Relaxed structures from a DFT study of Pt on Mo's site at the 1/2⟨111⟩ edge dislocation in Mo (Im-3m)

They can include metastable forms and reference structures, such as a clean host or a free molecule. Learned potentials proposed many of the starting structures, and made any amorphous part.

The defect in the dipole's cell (Mo608Pt), relaxed in PBEsol with the first 427 atoms held:
609
Lattice="39.4671 0 0 0.48 30.9928 -2.5555 0 0 7.6665" pbc="T T T"
Mo 0.737 15.525 -1.279
Mo 3.352 15.666 -1.283
Mo 16.553 15.688 -1.271
Mo 5.978 15.79 -1.285
Mo 13.926 15.808 -1.269
Mo 8.623 15.868 -1.281
Mo 11.278 15.875 -1.274
Mo 29.684 19.533 -1.282
Mo 27.104 19.623 -1.289
Mo 32.266 19.604 -1.273
Mo 24.531 19.795 -1.278
Mo 34.839 19.768 -1.281
Mo 37.435 19.928 -1.289
Mo 21.933 19.953 -1.27
Mo 0.596 20.058 -1.292
Mo 19.305 20.083 -1.265
Mo 3.249 20.169 -1.292
Mo 16.651 20.191 -1.264
Mo 5.921 20.255 -1.288
Mo 8.605 20.305 -1.281
Mo 11.294 20.31 -1.274
Mo 13.979 20.27 -1.267
Mo 27.971 24.166 -1.327
Mo 25.057 24.304 -1.307
Mo 22.265 24.427 -1.293
Mo 37.087 24.398 -1.264
Mo 19.516 24.539 -1.283
Mo 39.84 24.508 -1.276
Mo 3.116 24.606 -1.279
Mo 16.776 24.633 -1.279
Mo 5.853 24.684 -1.278
Mo 8.585 24.732 -1.278
Mo 11.314 24.739 -1.277
Mo 14.043 24.704 -1.277
Mo 28.253 28.445 -1.284
Mo 31.094 28.434 -1.273
Mo 33.944 28.545 -1.273
Mo 25.401 28.574 -1.285
Mo 22.545 28.731 -1.287
Mo 36.798 28.696 -1.271
Mo 39.632 28.833 -1.274
Mo 19.711 28.874 -1.284
Mo 2.982 28.958 -1.275
Mo 16.897 29.002 -1.282
Mo 5.782 29.067 -1.276
Mo 8.563 29.141 -1.276
Mo 14.105 29.103 -1.283
Mo 11.332 29.156 -1.281
Mo 31.349 24.154 -1.236
Mo 34.287 24.279 -1.249
Mo 7.921 9.15 -0.061
Mo 0.536 0.027 -0.001
Mo 17.433 0.123 -0.001
Mo 3.369 0.162 -0.002
Mo 6.193 0.287 -0.003
Mo 14.602 0.259 -0.001
Mo 8.998 0.365 -0.001
Mo 11.792 0.355 -0.001
Mo 37.024 4.211 -0.005
Mo 0.342 4.321 -0.009
Mo 3.151 4.448 -0.015
Mo 6.005 4.602 -0.018
Mo 14.806 4.567 0.015
Mo 11.882 4.737 0
Mo 8.942 4.756 -0.001
Mo 36.887 8.604 0.007
Mo 39.581 8.703 0.005
Mo 2.783 8.817 0
Mo 5.402 8.957 -0.021
Mo 10.372 9.237 0.008
Mo 36.768 13.08 0.011
Mo 39.395 13.207 0.009
Mo 2.541 13.349 0.006
Mo 5.145 13.5 0.004
Mo 7.76 13.626 0.002
Mo 13.021 13.609 -0.001
Mo 10.391 13.67 0
Mo 34.056 17.456 -0.006
Mo 36.662 17.604 -0.008
Mo 39.271 17.75 -0.011
Mo 2.426 17.883 -0.013
Mo 18.353 17.864 0.012
Mo 5.066 17.995 -0.012
Mo 15.719 17.981 0.014
Mo 7.724 18.072 -0.007
Mo 10.396 18.096 0.002
Mo 13.065 18.064 0.01
Mo 28.889 21.777 -0.039
Mo 31.322 21.8 0.047
Mo 26.404 21.953 -0.046
Mo 33.816 21.99 0.031
Mo 23.836 22.123 -0.01
Mo 36.407 22.143 0.001
Mo 21.19 22.253 0.002
Mo 39.064 22.264 -0.007
Mo 2.286 22.367 -0.008
Mo 15.813 22.448 0.007
Mo 18.508 22.36 0.006
Mo 4.986 22.452 -0.007
Mo 7.693 22.509 -0.004
Mo 10.401 22.529 0.001
Mo 13.109 22.507 0.004
Mo 30.154 26.221 -0.002
Mo 27.205 26.314 -0.014
Mo 33.105 26.345 0.016
Mo 24.314 26.489 -0.017
Mo 35.979 26.508 0.014
Mo 21.483 26.634 -0.013
Mo 38.8 26.642 0.008
Mo 2.124 26.756 0.004
Mo 18.688 26.756 -0.007
Mo 4.898 26.854 0.002
Mo 7.657 26.924 0.001
Mo 10.407 26.95 0
Mo 13.156 26.926 -0.003
Mo 15.914 26.857 -0.004
Mo 32.944 30.681 0
Mo 35.763 30.797 -0.001
Mo 38.594 30.931 -0.001
Mo 12.836 9.119 0.058
Mo 4.847 6.682 1.25
Mo 7.726 6.818 1.226
Mo 26.007 24.257 1.242
Mo 36.157 2.006 1.274
Mo 38.969 2.127 1.272
Mo 2.33 2.26 1.269
Mo 5.179 2.408 1.269
Mo 8.033 2.543 1.271
Mo 13.721 2.477 1.281
Mo 10.875 2.571 1.279
Mo 36.044 6.367 1.277
Mo 38.785 6.46 1.275
Mo 2.066 6.567 1.267
Mo 14.068 6.742 1.31
Mo 11.056 6.852 1.3
Mo 35.934 10.801 1.29
Mo 38.594 10.906 1.29
Mo 1.764 11.03 1.288
Mo 4.369 11.178 1.281
Mo 6.945 11.353 1.271
Mo 12.107 11.42 1.286
Mo 9.524 11.462 1.274
Mo 35.846 15.293 1.283
Mo 38.463 15.43 1.279
Mo 1.608 15.573 1.275
Mo 4.225 15.71 1.271
Mo 6.857 15.822 1.271
Mo 14.804 15.772 1.287
Mo 9.509 15.879 1.276
Mo 12.163 15.86 1.284
Mo 30.546 19.54 1.279
Mo 27.963 19.579 1.267
Mo 25.39 19.734 1.272
Mo 33.125 19.651 1.282
Mo 35.701 19.825 1.271
Mo 22.803 19.905 1.283
Mo 20.184 20.042 1.288
Mo 38.308 19.973 1.265
Mo 1.477 20.097 1.264
Mo 4.138 20.201 1.263
Mo 14.872 20.248 1.29
Mo 17.538 20.157 1.291
Mo 6.814 20.276 1.27
Mo 9.502 20.311 1.276
Mo 12.19 20.302 1.284
Mo 29.027 24.149 1.255
Mo 32.351 24.185 1.327
Mo 35.228 24.321 1.302
Mo 23.188 24.387 1.257
Mo 38.007 24.436 1.286
Mo 1.288 24.542 1.279
Mo 20.43 24.503 1.27
Mo 4.029 24.635 1.277
Mo 17.689 24.604 1.276
Mo 6.765 24.704 1.276
Mo 9.495 24.739 1.278
Mo 12.223 24.732 1.278
Mo 14.953 24.684 1.278
Mo 29.2 28.429 1.274
Mo 26.354 28.522 1.272
Mo 32.042 28.46 1.282
Mo 34.896 28.595 1.284
Mo 23.495 28.68 1.269
Mo 37.745 28.743 1.284
Mo 20.653 28.828 1.27
Mo 1.106 28.876 1.282
Mo 3.917 28.997 1.28
Mo 17.833 28.961 1.272
Mo 6.712 29.097 1.28
Mo 12.255 29.145 1.275
Mo 15.033 29.074 1.272
Mo 9.486 29.154 1.278
Mo 37.95 4.246 2.55
Mo 1.275 4.361 2.545
Mo 4.096 4.495 2.539
Mo 6.971 4.659 2.537
Mo 6.254 9.014 2.521
Mo 8.748 9.203 2.507
Mo 34.926 17.504 2.549
Mo 37.531 17.654 2.547
Mo 0.676 17.796 2.544
Mo 3.303 17.923 2.542
Mo 5.95 18.025 2.544
Mo 29.695 21.763 2.547
Mo 27.233 21.879 2.495
Mo 24.703 22.072 2.538
Mo 0.491 22.3 2.548
Mo 3.185 22.398 2.547
Mo 5.887 22.475 2.549
Mo 25.269 26.432 2.539
Mo 22.421 26.589 2.541
Mo 19.617 26.718 2.547
Mo 1.48 0.072 2.554
Mo 4.312 0.206 2.554
Mo 15.544 0.216 2.554
Mo 7.13 0.321 2.553
Mo 12.727 0.331 2.556
Mo 9.93 0.373 2.554
Mo 35.176 4.148 2.552
Mo 12.871 4.684 2.567
Mo 9.923 4.78 2.555
Mo 37.787 8.635 2.562
Mo 1.008 8.739 2.56
Mo 3.665 8.86 2.552
Mo 13.665 9.045 2.599
Mo 11.18 9.222 2.593
Mo 37.646 13.12 2.566
Mo 0.801 13.253 2.564
Mo 3.409 13.399 2.561
Mo 6.015 13.547 2.559
Mo 13.892 13.569 2.553
Mo 8.635 13.652 2.557
Mo 11.269 13.661 2.556
Mo 32.312 17.377 2.552
Mo 19.227 17.82 2.566
Mo 16.6 17.945 2.569
Mo 13.952 18.041 2.567
Mo 8.614 18.086 2.55
Mo 11.287 18.092 2.56
Mo 32.148 21.854 2.614
Mo 34.668 22.046 2.574
Mo 22.076 22.214 2.556
Mo 37.289 22.186 2.553
Mo 19.405 22.326 2.561
Mo 16.712 22.421 2.562
Mo 8.596 22.52 2.553
Mo 11.304 22.526 2.557
Mo 14.012 22.491 2.56
Mo 31.135 26.246 2.554
Mo 28.195 26.261 2.554
Mo 34.071 26.401 2.572
Mo 36.924 26.555 2.568
Mo 39.732 26.682 2.562
Mo 3.05 26.791 2.558
Mo 16.837 26.826 2.55
Mo 5.819 26.882 2.557
Mo 8.574 26.938 2.556
Mo 11.323 26.948 2.554
Mo 14.074 26.907 2.552
Mo 33.881 30.716 2.556
Mo 36.706 30.841 2.555
Mo 39.539 30.976 2.555
Mo 34.292 1.935 3.829
Mo 37.092 2.045 3.829
Mo 0.443 2.17 3.827
Mo 3.277 2.308 3.824
Mo 14.674 2.425 3.839
Mo 6.132 2.458 3.825
Mo 8.98 2.568 3.826
Mo 11.822 2.555 3.837
Mo 36.957 6.397 3.832
Mo 0.233 6.494 3.828
Mo 2.987 6.605 3.816
Mo 5.788 6.724 3.801
Mo 8.73 6.847 3.791
Mo 36.823 10.834 3.845
Mo 39.476 10.945 3.845
Mo 2.636 11.076 3.842
Mo 5.231 11.236 3.833
Mo 7.805 11.399 3.826
Mo 12.967 11.376 3.841
Mo 10.387 11.468 3.835
Mo 34.094 15.213 3.839
Mo 36.719 15.337 3.837
Mo 39.334 15.478 3.833
Mo 2.48 15.62 3.828
Mo 15.679 15.732 3.841
Mo 5.101 15.752 3.825
Mo 7.739 15.848 3.828
Mo 13.045 15.837 3.841
Mo 10.394 15.881 3.835
Mo 28.822 19.548 3.825
Mo 31.406 19.565 3.838
Mo 26.245 19.673 3.825
Mo 33.982 19.707 3.835
Mo 23.668 19.852 3.836
Mo 36.566 19.879 3.825
Mo 21.06 19.999 3.843
Mo 39.184 20.016 3.82
Mo 2.362 20.134 3.819
Mo 18.423 20.121 3.846
Mo 5.028 20.23 3.821
Mo 15.762 20.221 3.846
Mo 7.709 20.293 3.827
Mo 10.398 20.313 3.834
Mo 13.085 20.288 3.841
Mo 30.25 24.149 3.846
Mo 26.979 24.205 3.786
Mo 24.119 24.346 3.808
Mo 21.346 24.466 3.824
Mo 38.925 24.473 3.838
Mo 2.202 24.575 3.833
Mo 18.602 24.572 3.83
Mo 4.942 24.661 3.832
Mo 7.675 24.72 3.832
Mo 10.405 24.741 3.833
Mo 13.133 24.72 3.833
Mo 15.864 24.66 3.832
Mo 30.148 28.426 3.835
Mo 27.305 28.478 3.828
Mo 32.991 28.498 3.837
Mo 24.448 28.627 3.825
Mo 35.848 28.646 3.84
Mo 21.598 28.781 3.825
Mo 38.689 28.789 3.839
Mo 2.045 28.918 3.836
Mo 18.771 28.919 3.827
Mo 4.851 29.034 3.835
Mo 15.964 29.04 3.828
Mo 7.638 29.122 3.835
Mo 13.179 29.128 3.829
Mo 10.409 29.159 3.832
Mo 12.106 6.833 3.881
Mo 33.33 24.232 3.87
Mo 36.161 24.359 3.853
Mo 2.425 0.117 5.11
Mo 5.254 0.248 5.109
Mo 16.488 0.17 5.109
Mo 8.065 0.348 5.109
Mo 13.663 0.298 5.111
Mo 10.86 0.369 5.109
Mo 36.099 4.179 5.106
Mo 38.878 4.283 5.103
Mo 2.211 4.403 5.099
Mo 5.047 4.546 5.093
Mo 13.843 4.626 5.127
Mo 7.948 4.712 5.099
Mo 10.895 4.772 5.108
Mo 38.685 8.668 5.117
Mo 1.898 8.776 5.114
Mo 4.54 8.907 5.101
Mo 7.095 9.082 5.061
Mo 9.574 9.234 5.087
Mo 35.888 13.042 5.121
Mo 38.521 13.163 5.121
Mo 1.672 13.3 5.119
Mo 4.277 13.45 5.115
Mo 14.762 13.523 5.107
Mo 6.886 13.59 5.114
Mo 12.146 13.64 5.111
Mo 9.513 13.667 5.112
Mo 33.185 17.413 5.106
Mo 35.794 17.554 5.105
Mo 38.4 17.703 5.101
Mo 1.55 17.84 5.099
Mo 17.478 17.906 5.124
Mo 4.184 17.96 5.098
Mo 14.837 18.013 5.123
Mo 6.836 18.051 5.101
Mo 9.504 18.094 5.109
Mo 12.177 18.081 5.118
Mo 28.059 21.819 5.053
Mo 30.495 21.768 5.135
Mo 25.558 22.018 5.081
Mo 35.532 22.096 5.119
Mo 22.958 22.17 5.108
Mo 38.174 22.226 5.106
Mo 1.388 22.334 5.103
Mo 20.299 22.291 5.116
Mo 4.085 22.426 5.103
Mo 17.611 22.392 5.118
Mo 6.79 22.494 5.105
Mo 9.499 22.527 5.11
Mo 12.207 22.519 5.113
Mo 14.913 22.471 5.117
Mo 29.181 26.228 5.112
Mo 32.129 26.291 5.121
Mo 26.233 26.372 5.093
Mo 23.365 26.541 5.095
Mo 35.029 26.457 5.126
Mo 37.864 26.6 5.121
Mo 1.196 26.72 5.116
Mo 20.548 26.677 5.101
Mo 3.974 26.824 5.113
Mo 17.761 26.792 5.105
Mo 6.739 26.905 5.112
Mo 9.491 26.947 5.111
Mo 12.239 26.94 5.108
Mo 14.993 26.884 5.107
Mo 32.009 30.654 5.112
Mo 34.821 30.755 5.111
Mo 37.65 30.886 5.111
Mo 12.011 9.179 5.168
Mo 32.975 21.922 5.159
Mo 6.746 6.771 6.35
Mo 35.223 1.969 6.385
Mo 38.03 2.085 6.383
Mo 1.385 2.214 6.382
Mo 4.227 2.357 6.38
Mo 15.628 2.372 6.396
Mo 7.084 2.505 6.384
Mo 12.77 2.521 6.391
Mo 9.927 2.575 6.386
Mo 37.871 6.428 6.387
Mo 1.149 6.53 6.381
Mo 3.913 6.644 6.367
Mo 13.098 6.794 6.433
Mo 9.837 6.851 6.375
Mo 37.71 10.868 6.401
Mo 0.888 10.987 6.401
Mo 3.505 11.125 6.396
Mo 6.089 11.297 6.385
Mo 13.826 11.325 6.396
Mo 8.665 11.438 6.381
Mo 11.248 11.452 6.396
Mo 34.971 15.251 6.394
Mo 37.592 15.383 6.391
Mo 19.165 15.547 -1.275
Mo 23.389 8.579 -0.076
Mo 26.002 4.093 0.005
Mo 28.742 4.064 -0.008
Mo 31.499 4.062 -0.001
Mo 34.254 4.12 -0.003
Mo 23.231 4.161 0.013
Mo 20.461 4.284 0.006
Mo 17.655 4.41 0.012
Mo 26.083 8.506 0.049
Mo 28.76 8.474 0.018
Mo 31.474 8.481 0.003
Mo 34.185 8.527 0.007
Mo 20.672 8.673 -0.009
Mo 17.995 8.785 -0.005
Mo 15.367 8.926 0.016
Mo 28.776 12.896 -0.015
Mo 31.457 12.916 0.005
Mo 26.12 12.956 -0.014
Mo 34.121 12.977 0.009
Mo 23.466 13.071 -0.008
Mo 20.845 13.178 -0.013
Mo 18.232 13.32 -0.009
Mo 15.631 13.474 -0.004
Mo 28.803 17.339 -0.002
Mo 31.436 17.349 -0.004
Mo 26.179 17.431 -0.001
Mo 23.573 17.577 0.003
Mo 20.969 17.728 0.008
Mo 30.146 30.627 -0.001
Mo 27.349 30.667 -0.003
Mo 24.532 30.782 0
Mo 21.697 30.924 -0.001
Mo 30.587 1.849 1.274
Mo 25.04 1.924 1.281
Mo 27.821 1.853 1.279
Mo 33.363 1.905 1.274
Mo 22.24 2.037 1.282
Mo 19.424 2.172 1.286
Mo 16.58 2.319 1.284
Mo 25.121 6.314 1.279
Mo 27.851 6.268 1.277
Mo 30.578 6.262 1.279
Mo 33.308 6.298 1.278
Mo 22.386 6.398 1.279
Mo 19.645 6.496 1.28
Mo 16.887 6.613 1.294
Mo 27.881 10.698 1.27
Mo 30.569 10.689 1.279
Mo 33.257 10.725 1.286
Mo 22.534 10.843 1.261
Mo 25.2 10.756 1.261
Mo 19.888 10.956 1.262
Mo 17.269 11.093 1.268
Mo 14.681 11.265 1.28
Mo 27.911 15.141 1.269
Mo 30.563 15.121 1.275
Mo 25.268 15.23 1.267
Mo 33.215 15.181 1.283
Mo 22.645 15.357 1.271
Mo 20.035 15.498 1.278
Mo 17.425 15.643 1.284
Mo 26.925 4.059 2.549
Mo 21.573 8.639 2.526
Mo 24.239 8.556 2.496
Mo 18.886 8.746 2.548
Mo 24.352 13.018 2.538
Mo 27.012 12.951 2.535
Mo 21.725 13.124 2.549
Mo 19.102 13.272 2.544
Mo 18.379 0.076 2.554
Mo 24.159 4.145 2.558
Mo 29.665 4.052 2.555
Mo 32.417 4.077 2.553
Mo 21.399 4.256 2.57
Mo 18.592 4.364 2.564
Mo 15.763 4.51 2.57
Mo 26.936 8.494 2.618
Mo 29.668 8.472 2.555
Mo 32.381 8.492 2.56
Mo 35.088 8.55 2.561
Mo 16.235 8.875 2.56
Mo 29.675 12.903 2.553
Mo 32.348 12.93 2.562
Mo 35.006 13.008 2.566
Mo 16.498 13.422 2.55
Mo 29.682 17.331 2.553
Mo 27.052 17.391 2.554
Mo 24.442 17.525 2.558
Mo 21.838 17.678 2.561
Mo 28.282 30.645 2.554
Mo 31.076 30.637 2.556
Mo 25.473 30.738 2.554
Mo 22.642 30.876 2.555
Mo 28.743 1.843 3.834
Mo 25.969 1.898 3.837
Mo 31.511 1.86 3.829
Mo 23.177 1.996 3.838
Mo 20.364 2.126 3.838
Mo 17.531 2.268 3.84
Mo 26.049 6.249 3.806
Mo 28.762 6.26 3.834
Mo 31.486 6.27 3.834
Mo 34.221 6.317 3.833
Mo 20.559 6.46 3.832
Mo 17.808 6.572 3.843
Mo 28.778 10.692 3.83
Mo 31.464 10.696 3.837
Mo 34.153 10.748 3.843
Mo 23.445 10.775 3.834
Mo 26.108 10.775 3.792
Mo 20.767 10.919 3.815
Mo 18.138 11.046 3.821
Mo 15.54 11.204 3.83
Mo 28.794 15.126 3.827
Mo 31.448 15.134 3.833
Mo 26.145 15.19 3.823
Mo 23.517 15.312 3.824
Mo 20.904 15.451 3.83
Mo 18.296 15.595 3.838
Mo 23.334 6.405 3.856
Mo 15.017 6.694 3.859
Mo 19.325 0.028 5.109
Mo 25.082 4.112 5.114
Mo 27.836 4.06 5.115
Mo 30.582 4.054 5.11
Mo 33.335 4.097 5.108
Mo 22.314 4.209 5.113
Mo 19.528 4.323 5.119
Mo 16.711 4.458 5.125
Pt 25.165 8.529 5.108
Mo 27.926 8.477 5.117
Mo 30.591 8.474 5.117
Mo 33.284 8.508 5.116
Mo 22.405 8.61 5.09
Mo 35.986 8.576 5.118
Mo 19.759 8.709 5.098
Mo 17.112 8.829 5.111
Mo 14.514 8.981 5.137
Mo 27.894 12.919 5.104
Mo 30.567 12.905 5.111
Mo 25.233 12.991 5.096
Mo 33.235 12.95 5.119
Mo 22.593 13.096 5.094
Mo 19.972 13.224 5.099
Mo 17.365 13.37 5.104
Mo 30.558 17.334 5.109
Mo 27.926 17.359 5.109
Mo 25.309 17.475 5.112
Mo 22.706 17.628 5.116
Mo 20.099 17.773 5.12
Mo 29.214 30.631 5.111
Mo 26.411 30.7 5.109
Mo 23.585 30.828 5.111
Mo 20.75 30.971 5.11
Mo 29.666 1.842 6.388
Mo 26.896 1.871 6.391
Mo 32.435 1.88 6.385
Mo 24.112 1.962 6.392
Mo 21.303 2.08 6.393
Mo 18.478 2.218 6.396
Mo 24.194 6.293 6.42
Mo 26.912 6.314 6.369
Mo 29.67 6.257 6.391
Mo 32.399 6.28 6.39
Mo 35.132 6.34 6.389
Mo 21.472 6.428 6.387
Mo 18.731 6.535 6.394
Mo 15.955 6.652 6.411
Mo 26.955 10.672 6.357
Mo 29.672 10.689 6.389
Mo 32.364 10.71 6.395
Mo 24.291 10.824 6.396
Mo 35.044 10.773 6.4
Mo 21.648 10.881 6.371
Mo 19.013 10.999 6.374
Mo 16.402 11.146 6.383
Mo 29.679 15.118 6.385
Mo 27.027 15.163 6.379
Mo 32.332 15.153 6.392
Mo 24.393 15.266 6.378
Mo 21.775 15.405 6.383

The defect in the perfect supercell (Mo215Pt), relaxed in PBEsol with the first 40 atoms held:
216
Lattice="21.6841 0 0 10.8421 19.9182 3.8332 0 0 7.6665" pbc="T T T"
Mo 13.553 0 0
Mo 14.456 0 2.556
Mo 14.456 8.853 2.556
Mo 9.035 13.279 2.556
Mo 11.746 13.279 2.556
Mo 14.456 13.279 2.556
Mo 17.167 13.279 2.556
Mo 13.553 2.213 3.833
Mo 13.553 6.639 3.833
Mo 13.553 11.066 3.833
Mo 21.684 15.492 3.833
Mo 24.395 15.492 3.833
Mo 27.105 15.492 3.833
Mo 12.649 0 5.111
Mo 12.649 8.853 5.111
Mo 9.939 13.279 5.111
Mo 12.649 13.279 5.111
Mo 15.36 13.279 5.111
Mo 18.07 13.279 5.111
Mo 23.491 17.705 5.111
Mo 26.202 17.705 5.111
Mo 11.746 11.066 6.389
Mo 14.456 11.066 6.389
Mo 19.877 15.492 6.389
Mo 22.588 15.492 6.389
Mo 25.298 15.492 6.389
Mo 28.009 15.492 6.389
Mo 13.553 8.853 7.667
Mo 10.842 13.279 7.667
Mo 13.553 13.279 7.667
Mo 16.263 13.279 7.667
Mo 24.395 17.705 7.667
Mo 12.649 11.066 8.944
Mo 15.36 11.066 8.944
Mo 20.781 15.492 8.944
Mo 23.491 15.492 8.944
Mo 26.202 15.492 8.944
Mo 28.912 15.492 8.944
Mo 22.588 17.705 10.222
Mo 25.298 17.705 10.222
Mo 2.711 -0.002 0.002
Mo 5.422 0 0.004
Mo 8.131 0.001 0
Mo 10.842 0 0.001
Mo 16.264 0.001 0
Mo 18.975 0.001 0.001
Mo 1.79 2.162 1.312
Mo 7.227 2.21 1.283
Mo 9.939 2.212 1.28
Mo 12.65 2.213 1.279
Mo 15.358 2.212 1.278
Mo 18.073 2.214 1.276
Mo 20.779 2.212 1.276
Mo 4.484 2.254 1.257
Mo 7.23 6.641 1.282
Mo 9.939 6.641 1.28
Mo 12.65 6.64 1.279
Mo 15.358 6.64 1.277
Mo 23.473 6.686 1.308
Mo 6.315 0.014 2.548
Mo 22.615 4.425 2.487
Mo 6.315 8.84 2.548
Mo 3.619 0.002 2.559
Mo 9.035 -0.001 2.559
Mo 11.745 0 2.555
Mo 17.167 0 2.556
Mo 19.879 0.002 2.556
Mo 3.634 4.427 2.615
Mo 6.315 4.428 2.574
Mo 9.032 4.426 2.558
Mo 11.746 4.426 2.558
Mo 14.456 4.426 2.556
Mo 17.167 4.426 2.553
Mo 19.88 4.427 2.556
Mo 9.035 8.854 2.558
Mo 11.745 8.853 2.556
Mo 17.166 8.852 2.556
Mo 19.879 8.852 2.554
Mo 22.581 8.868 2.563
Mo 25.299 8.85 2.558
Mo 19.877 13.279 2.555
Mo 22.586 13.279 2.556
Mo 28.009 13.278 2.556
Mo 2.71 2.209 3.834
Mo 5.421 2.214 3.835
Mo 8.131 2.215 3.835
Mo 10.842 2.213 3.835
Mo 16.264 2.213 3.833
Mo 18.975 2.214 3.833
Mo 21.684 2.214 3.837
Mo 5.421 6.639 3.832
Mo 8.131 6.639 3.836
Mo 10.842 6.639 3.834
Mo 16.263 6.64 3.832
Mo 18.975 6.638 3.833
Mo 21.684 6.64 3.832
Mo 24.396 6.644 3.835
Mo 8.131 11.064 3.831
Mo 10.842 11.066 3.833
Mo 16.262 11.066 3.834
Mo 18.975 11.065 3.835
Mo 21.682 11.067 3.836
Mo 24.395 11.068 3.833
Mo 27.106 11.066 3.832
Mo 10.843 15.493 3.834
Mo 13.553 15.491 3.834
Mo 16.263 15.492 3.834
Mo 18.974 15.492 3.835
Mo 29.816 15.493 3.833
Mo 1.807 0.002 5.11
Mo 7.227 0.001 5.113
Mo 9.94 0 5.111
Mo 15.36 0 5.111
Mo 18.07 -0.001 5.109
Mo 20.791 0.013 5.121
Mo 7.226 4.426 5.112
Mo 9.94 4.427 5.115
Mo 12.649 4.426 5.111
Mo 15.36 4.427 5.109
Mo 18.074 4.427 5.11
Mo 20.791 4.425 5.095
Mo 23.472 4.427 5.054
Mo 20.791 8.839 5.119
Mo 7.226 8.851 5.112
Mo 9.939 8.853 5.112
Mo 15.361 8.852 5.112
Mo 18.07 8.854 5.108
Mo 23.487 8.852 5.109
Mo 26.209 8.868 5.103
Mo 7.229 13.279 5.111
Mo 20.781 13.277 5.111
Mo 23.493 13.28 5.111
Mo 26.203 13.28 5.11
Mo 9.938 17.703 5.113
Mo 12.651 17.708 5.112
Mo 15.36 17.705 5.11
Mo 18.072 17.706 5.111
Mo 20.78 17.705 5.111
Mo 28.912 17.705 5.113
Mo 4.491 4.428 5.182
Mo 3.633 2.166 6.359
Mo 6.328 2.213 6.393
Mo 9.033 2.214 6.391
Mo 11.748 2.213 6.39
Mo 14.456 2.212 6.388
Mo 17.167 2.212 6.388
Mo 19.876 2.212 6.386
Mo 22.621 2.253 6.414
Mo 6.327 6.641 6.393
Mo 9.032 6.639 6.391
Mo 11.748 6.64 6.389
Mo 14.455 6.64 6.388
Mo 17.167 6.641 6.388
Mo 19.878 6.643 6.385
Mo 22.622 6.599 6.412
Mo 25.315 6.69 6.358
Mo 6.326 11.068 6.388
Mo 9.036 11.066 6.387
Mo 17.168 11.066 6.389
Mo 19.876 11.065 6.39
Mo 22.587 11.066 6.391
Mo 25.297 11.063 6.388
Mo 9.035 15.492 6.389
Mo 11.745 15.491 6.39
Mo 14.455 15.49 6.389
Mo 17.166 15.494 6.389
Mo 11.739 19.903 6.399
Mo 0 0 7.665
Pt 2.712 4.423 7.668
Mo 5.482 4.428 7.676
Mo 8.149 4.426 7.674
Mo 10.844 4.427 7.668
Mo 13.553 4.426 7.667
Mo 16.262 4.426 7.666
Mo 18.958 4.427 7.661
Mo 21.625 4.427 7.658
Mo 5.422 8.853 7.67
Mo 8.131 8.852 7.667
Mo 10.842 8.852 7.667
Mo 16.263 8.853 7.666
Mo 18.975 8.852 7.668
Mo 21.684 8.853 7.663
Mo 24.395 8.855 7.666
Mo 8.131 13.278 7.667
Mo 18.974 13.278 7.666
Mo 21.684 13.279 7.665
Mo 24.394 13.28 7.667
Mo 27.105 13.278 7.666
Mo 10.841 17.705 7.669
Mo 13.553 17.703 7.668
Mo 16.265 17.704 7.665
Mo 18.973 17.706 7.665
Mo 21.685 17.705 7.666
Mo 27.105 17.705 7.667
Mo 29.817 17.706 7.67
Mo 4.485 6.601 8.922
Mo 18.072 6.639 8.943
Mo 20.778 6.64 8.942
Mo 7.229 11.066 8.944
Mo 9.938 11.065 8.944
Mo 18.069 11.065 8.946
Mo 20.779 11.067 8.945
Mo 23.492 11.064 8.944
Mo 26.202 11.067 8.943
Mo 9.939 15.493 8.944
Mo 12.65 15.492 8.946
Mo 15.361 15.492 8.944
Mo 18.071 15.492 8.945
Mo 15.367 19.903 8.937
Mo 25.297 13.279 10.221
Mo 11.746 17.704 10.225
Mo 14.456 17.707 10.223
Mo 17.169 17.704 10.222
Mo 19.878 17.706 10.22
Mo 28.01 17.706 10.223
Mo 30.718 17.705 10.223
